Relaxed point defects in CuHfAu (P4/nmm)

Each is one defect in a periodic cell, named by the atoms that it adds and removes. Nearby atoms may have rearranged, and its site needn't be the most stable one. Unless it was free, the lattice is the bulk crystal's, which may come from another functional.

One Cu vacancy (Au16Cu15Hf16, net moment 2.4 μB), relaxed in r2SCAN:
47
Lattice="-6.8758 -6.8758 0 6.8758 -6.8758 0 0 6.8758 8.5127" pbc="T T T"
Hf -6.017 -6.017 0.008
Cu -2.579 -9.455 0.608
Cu 0.859 -9.528 0.626
Cu -2.653 -6.017 0.626
Cu 0.859 -6.017 0.613
Cu 4.371 -6.017 0.626
Cu -2.579 -2.579 0.608
Cu 0.859 -2.505 0.626
Hf -0.836 -11.197 2.026
Hf -0.881 -7.756 2.046
Hf 2.598 -7.756 2.046
Hf -4.322 -7.712 2.026
Hf -4.322 -4.322 2.026
Hf -0.881 -4.277 2.046
Hf 2.598 -4.277 2.046
Hf -0.836 -0.836 2.026
Au 0.859 -6.017 3.388
Au 0.859 -9.421 3.495
Au -2.546 -6.017 3.495
Au 4.263 -6.017 3.495
Au -2.579 -2.579 3.482
Au 0.859 -2.612 3.495
Au 4.297 -2.579 3.482
Au 0.859 0.859 3.494
Au -0.772 -7.647 5.125
Au -0.772 -4.386 5.125
Au 2.489 -4.386 5.125
Au -4.316 -4.316 5.075
Au -4.386 -0.772 5.125
Au -0.842 -0.841 5.075
Au 2.559 -0.841 5.075
Au -0.842 2.56 5.075
Hf -2.579 -2.579 6.383
Hf 4.297 -2.579 6.383
Hf 0.859 -2.658 6.525
Hf -2.658 0.859 6.525
Hf 0.859 0.859 6.516
Hf 4.375 0.859 6.525
Hf 0.859 4.376 6.525
Cu -1.034 -4.124 7.916
Cu 2.751 -4.124 7.916
Cu -4.124 -1.034 7.916
Cu 5.842 -1.034 7.916
Cu -0.894 -0.894 7.911
Cu 2.612 -0.894 7.911
Cu -0.894 2.612 7.911
Cu 2.612 2.612 7.911
